Relaxed structures: C2/c Nb2O5(100) on Pnma SrCO3(100)

3 cells of Nb2O5(100) on 2 of SrCO3(100), with [010] along [010]; the film is strained by +4.9% and +1.1% in the plane and −2.1% along its normal. The learned potential PET-MAD placed the film on the substrate, for up to three pairs of terminations. DFT then relaxed up to 6 Å on each side of the interface, with the rest of the substrate held and the rest of the film rigid, and the same atoms of each slab alone.

The interface (28 C, 36 Nb, 174 O and 28 Sr atoms), relaxed in r2SCAN+rVV10:
266
Lattice="5.1074 0 0 0 16.8135 0 0 0 51.84" pbc="T T F"
O 1.284 0.847 6.744
C 1.281 2.13 6.747
O 1.284 9.254 6.744
C 1.281 10.537 6.747
O 0.17 2.785 6.786
O 2.39 2.788 6.812
O 0.17 11.192 6.786
O 2.39 11.195 6.812
Sr 3.832 0.879 7.587
Sr 3.832 9.286 7.587
Sr 1.275 4.828 7.758
Sr 1.275 13.234 7.758
O 3.829 4.999 8.544
C 3.829 6.287 8.51
O 2.715 6.925 8.456
O 4.944 6.925 8.461
O 3.829 13.406 8.544
C 3.829 14.694 8.51
O 2.715 15.332 8.456
O 4.944 15.332 8.461
O 0.165 1.539 9.664
O 2.392 1.537 9.672
C 1.279 2.176 9.68
O 0.165 9.946 9.664
O 2.392 9.944 9.672
C 1.279 10.582 9.68
O 1.28 3.463 9.783
O 1.28 11.87 9.783
Sr 1.278 7.726 10.502
Sr 1.278 16.133 10.502
Sr 3.831 3.511 10.649
Sr 3.831 11.918 10.649
O 3.831 7.677 11.444
O 3.831 16.083 11.444
O 2.716 5.749 11.514
O 4.945 5.747 11.517
C 3.831 6.395 11.513
O 2.716 14.155 11.514
O 4.945 14.154 11.517
C 3.831 14.802 11.513
C 1.277 2.027 12.594
O 0.158 2.678 12.595
O 2.395 2.678 12.595
C 1.277 10.434 12.594
O 0.158 11.084 12.595
O 2.395 11.084 12.595
O 1.277 0.739 12.656
O 1.277 9.145 12.656
Sr 1.277 4.907 13.507
Sr 1.277 13.314 13.507
Sr 3.831 0.703 13.588
Sr 3.831 9.11 13.588
O 3.831 4.942 14.439
O 3.831 13.349 14.439
C 3.831 6.231 14.501
O 2.712 6.881 14.499
O 4.949 6.881 14.499
C 3.831 14.638 14.501
O 2.712 15.288 14.499
O 4.949 15.288 14.499
O 0.158 1.526 15.552
O 2.395 1.526 15.552
C 1.277 2.176 15.551
O 1.277 3.465 15.613
O 0.158 9.933 15.552
O 2.395 9.933 15.552
C 1.277 10.583 15.551
O 1.277 11.872 15.613
Sr 3.831 3.5 16.545
Sr 1.277 7.703 16.464
Sr 3.831 11.907 16.545
Sr 1.277 16.11 16.464
O 3.831 7.668 17.396
O 3.831 16.075 17.396
O 2.712 5.729 17.457
O 4.949 5.729 17.457
C 3.831 6.379 17.458
O 2.712 14.136 17.457
O 4.949 14.136 17.457
C 3.831 14.786 17.458
C 1.277 2.027 18.508
O 0.158 2.678 18.509
O 2.395 2.678 18.509
C 1.277 10.434 18.508
O 0.158 11.084 18.509
O 2.395 11.084 18.509
O 1.277 0.739 18.57
O 1.277 9.145 18.57
Sr 1.277 4.907 19.421
Sr 1.277 13.314 19.421
Sr 3.831 0.703 19.502
Sr 3.831 9.11 19.502
O 3.831 4.942 20.353
C 3.831 6.231 20.415
O 2.712 6.881 20.414
O 4.949 6.881 20.414
O 3.831 13.349 20.353
C 3.831 14.638 20.415
O 2.712 15.288 20.414
O 4.949 15.288 20.414
O 0.155 1.524 21.49
O 2.385 1.538 21.486
C 1.265 2.176 21.482
O 1.258 3.462 21.535
O 0.167 9.945 21.486
O 2.398 9.931 21.49
C 1.288 10.583 21.482
O 1.295 11.869 21.535
Sr 1.274 7.685 22.39
Sr 1.278 16.092 22.39
Sr 3.809 3.524 22.463
Sr 3.851 11.931 22.464
O 3.814 7.646 23.218
O 3.846 16.053 23.217
O 2.702 5.706 23.275
O 4.958 14.113 23.277
C 3.798 6.367 23.369
C 3.862 14.773 23.37
O 4.913 5.739 23.557
O 2.747 14.146 23.558
O 1.256 0.823 24.44
C 1.238 2.107 24.448
O 1.295 9.23 24.44
C 1.313 10.514 24.448
O 0.11 2.734 24.487
O 2.338 2.773 24.471
O 2.44 11.141 24.488
O 0.212 11.18 24.471
Sr 3.774 0.736 25.263
Sr 3.883 9.143 25.264
Sr 1.146 4.885 25.532
Sr 1.402 13.293 25.531
O 2.623 6.928 25.8
O 5.032 15.335 25.801
C 3.613 6.359 26.306
C 4.042 14.766 26.306
O 4.708 7.024 26.538
O 2.948 15.431 26.538
O 3.61 5.072 26.571
O 4.044 13.479 26.571
O 4.631 1.27 27.433
O 3.022 9.675 27.433
O 1.904 3.176 27.669
O 0.642 11.583 27.669
O 1.382 5.716 28.02
O 1.165 14.122 28.019
O 1.948 0.43 28.343
O 0.598 8.837 28.342
Nb 0.7 1.946 28.531
Nb 1.846 10.353 28.53
Nb 2.985 4.504 28.667
Nb 0.301 7.02 28.676
Nb 4.669 12.91 28.667
Nb 2.246 15.426 28.675
O 4.5 3.523 28.9
O 3.154 11.929 28.899
O 3.704 6.311 28.977
O 3.95 14.718 28.977
O 2.118 4.264 30.344
O 0.427 12.671 30.345
O 0.59 1.518 30.431
O 1.956 9.925 30.431
O 0.781 7.042 30.517
O 1.764 15.449 30.516
O 3.535 0.517 31.769
O 4.119 3.34 31.832
O 3.589 6.124 31.82
O 4.117 8.923 31.769
O 3.532 11.748 31.832
O 4.063 14.53 31.82
Nb 0.016 1.892 32.172
Nb 2.56 4.697 32.181
Nb 0.021 7.509 32.201
Nb 2.528 10.3 32.171
Nb 5.091 13.103 32.182
Nb 2.523 15.916 32.201
O 1.631 2.78 32.913
O 0.951 5.557 32.931
O 1.624 8.391 32.942
O 0.913 11.186 32.913
O 1.593 13.965 32.931
O 0.92 16.796 32.942
O 4.169 1.673 34.043
O 3.485 4.477 34.041
O 4.169 7.278 34.043
O 3.485 10.081 34.041
O 4.169 12.883 34.043
O 3.485 15.686 34.041
Nb 2.569 2.532 34.794
Nb 5.082 5.334 34.796
Nb 2.569 8.136 34.794
Nb 5.082 10.938 34.796
Nb 2.569 13.741 34.794
Nb 5.082 16.543 34.796
O 1.537 1.128 35.184
O 1.009 3.932 35.186
O 1.537 6.732 35.184
O 1.009 9.536 35.186
O 1.537 12.337 35.184
O 1.009 15.14 35.186
O 4.418 0.251 36.514
O 3.235 3.051 36.513
O 4.418 5.856 36.514
O 3.235 8.656 36.513
O 4.418 11.46 36.514
O 3.235 14.26 36.513
O 1.009 2.181 37.841
O 1.536 4.983 37.839
O 1.009 7.786 37.841
O 1.536 10.587 37.839
O 1.009 13.39 37.841
O 1.536 16.192 37.839
Nb 5.081 0.779 38.229
Nb 2.57 3.581 38.227
Nb 5.081 6.384 38.229
Nb 2.57 9.185 38.227
Nb 5.081 11.988 38.229
Nb 2.57 14.79 38.227
O 3.483 1.638 38.982
O 4.17 4.442 38.984
O 3.483 7.242 38.982
O 4.17 10.047 38.984
O 3.483 12.847 38.982
O 4.17 15.652 38.984
O 0.931 0.549 40.08
O 1.616 3.35 40.083
O 0.931 6.153 40.08
O 1.616 8.954 40.083
O 0.931 11.758 40.08
O 1.616 14.559 40.083
Nb 2.546 1.399 40.824
Nb 5.107 4.202 40.824
Nb 2.546 7.004 40.824
Nb 5.107 9.806 40.824
Nb 2.546 12.608 40.824
Nb 5.107 15.411 40.824
O 4.115 2.771 41.218
O 3.538 5.574 41.222
O 4.115 8.375 41.218
O 3.538 11.178 41.222
O 4.115 13.98 41.218
O 3.538 16.782 41.222
O 1.957 1.882 42.576
O 0.583 4.685 42.579
O 1.957 7.486 42.576
O 0.583 10.289 42.579
O 1.957 13.091 42.576
O 0.583 15.894 42.579
Nb 2.447 1.946 44.392
Nb 0.084 4.749 44.393
Nb 2.447 7.55 44.392
Nb 0.084 10.354 44.393
Nb 2.447 13.155 44.392
Nb 0.084 15.958 44.393
O 3.826 0.417 44.495
O 3.805 3.223 44.504
O 3.826 6.022 44.495
O 3.805 8.827 44.504
O 3.826 11.626 44.495
O 3.805 14.432 44.504
O 1.324 0.358 45.076
O 1.198 3.158 45.066
O 1.324 5.963 45.076
O 1.198 8.762 45.066
O 1.324 11.567 45.076
O 1.198 14.367 45.066

The strained slab of C2/c Nb2O5(100) alone (36 Nb and 90 O atoms), relaxed in r2SCAN+rVV10:
126
Lattice="5.1074 0 0 0 16.8135 0 0 0 30.24" pbc="T T F"
O 1.34 0.145 6.563
O 1.214 2.946 6.561
O 1.338 5.749 6.564
O 1.211 8.551 6.562
O 1.336 11.354 6.563
O 1.213 14.155 6.563
O 3.844 0.076 7.168
Nb 0.095 1.348 7.238
O 3.816 2.878 7.169
Nb 2.455 4.15 7.237
O 3.842 5.681 7.166
Nb 0.094 6.952 7.237
O 3.812 8.482 7.168
Nb 2.453 9.754 7.237
O 3.841 11.285 7.169
Nb 0.093 12.557 7.238
O 3.814 14.087 7.166
Nb 2.454 15.359 7.237
O 0.6 1.422 9.059
O 1.948 4.224 9.057
O 0.598 7.026 9.058
O 1.947 9.829 9.058
O 0.598 12.631 9.058
O 1.948 15.433 9.057
O 3.542 0.529 10.418
O 4.11 3.331 10.419
O 3.542 6.134 10.418
O 4.11 8.935 10.418
O 3.542 11.739 10.418
O 4.11 14.54 10.419
Nb 0.005 1.898 10.803
Nb 2.539 4.701 10.803
Nb 0.005 7.502 10.803
Nb 2.539 10.305 10.802
Nb 0.005 13.107 10.803
Nb 2.54 15.909 10.802
O 1.618 2.762 11.544
O 0.927 5.564 11.544
O 1.618 8.367 11.544
O 0.927 11.168 11.544
O 1.618 13.971 11.544
O 0.927 16.773 11.544
O 4.17 1.665 12.655
O 3.485 4.469 12.653
O 4.17 7.27 12.655
O 3.485 10.073 12.653
O 4.17 12.874 12.655
O 3.485 15.678 12.653
Nb 2.569 2.523 13.406
Nb 5.083 5.325 13.408
Nb 2.569 8.128 13.406
Nb 5.083 10.93 13.408
Nb 2.569 13.732 13.406
Nb 5.083 16.535 13.408
O 1.537 1.12 13.796
O 1.009 3.923 13.798
O 1.537 6.724 13.796
O 1.009 9.528 13.798
O 1.537 12.329 13.796
O 1.009 15.132 13.798
O 4.419 0.243 15.126
O 3.235 3.043 15.124
O 4.419 5.848 15.126
O 3.235 8.648 15.124
O 4.419 11.452 15.126
O 3.235 14.252 15.124
O 1.009 2.173 16.453
O 1.537 4.974 16.451
O 1.009 7.778 16.453
O 1.537 10.579 16.451
O 1.009 13.382 16.453
O 1.537 16.183 16.451
Nb 5.081 0.771 16.841
Nb 2.57 3.572 16.839
Nb 5.081 6.376 16.841
Nb 2.57 9.177 16.839
Nb 5.081 11.98 16.841
Nb 2.57 14.781 16.839
O 3.483 1.629 17.594
O 4.171 4.434 17.596
O 3.483 7.234 17.594
O 4.171 10.039 17.596
O 3.483 12.838 17.594
O 4.171 15.643 17.596
O 0.931 0.54 18.692
O 1.616 3.342 18.694
O 0.931 6.145 18.692
O 1.616 8.946 18.694
O 0.931 11.749 18.692
O 1.616 14.551 18.694
Nb 2.547 1.391 19.436
Nb 0 4.193 19.436
Nb 2.547 6.995 19.436
Nb 0 9.798 19.436
Nb 2.547 12.6 19.436
Nb 0 15.402 19.436
O 4.115 2.763 19.83
O 3.538 5.565 19.834
O 4.115 8.367 19.83
O 3.538 11.17 19.834
O 4.115 13.972 19.83
O 3.538 16.774 19.834
O 1.958 1.873 21.188
O 0.583 4.677 21.191
O 1.958 7.478 21.188
O 0.583 10.281 21.191
O 1.958 13.082 21.188
O 0.583 15.886 21.191
Nb 2.448 1.938 23.004
Nb 0.084 4.741 23.005
Nb 2.448 7.542 23.004
Nb 0.084 10.345 23.005
Nb 2.448 13.147 23.004
Nb 0.084 15.95 23.005
O 3.826 0.409 23.106
O 3.805 3.215 23.116
O 3.826 6.013 23.106
O 3.805 8.819 23.116
O 3.826 11.618 23.106
O 3.805 14.424 23.116
O 1.324 0.35 23.688
O 1.198 3.15 23.677
O 1.324 5.954 23.688
O 1.198 8.754 23.677
O 1.324 11.559 23.688
O 1.198 14.359 23.677
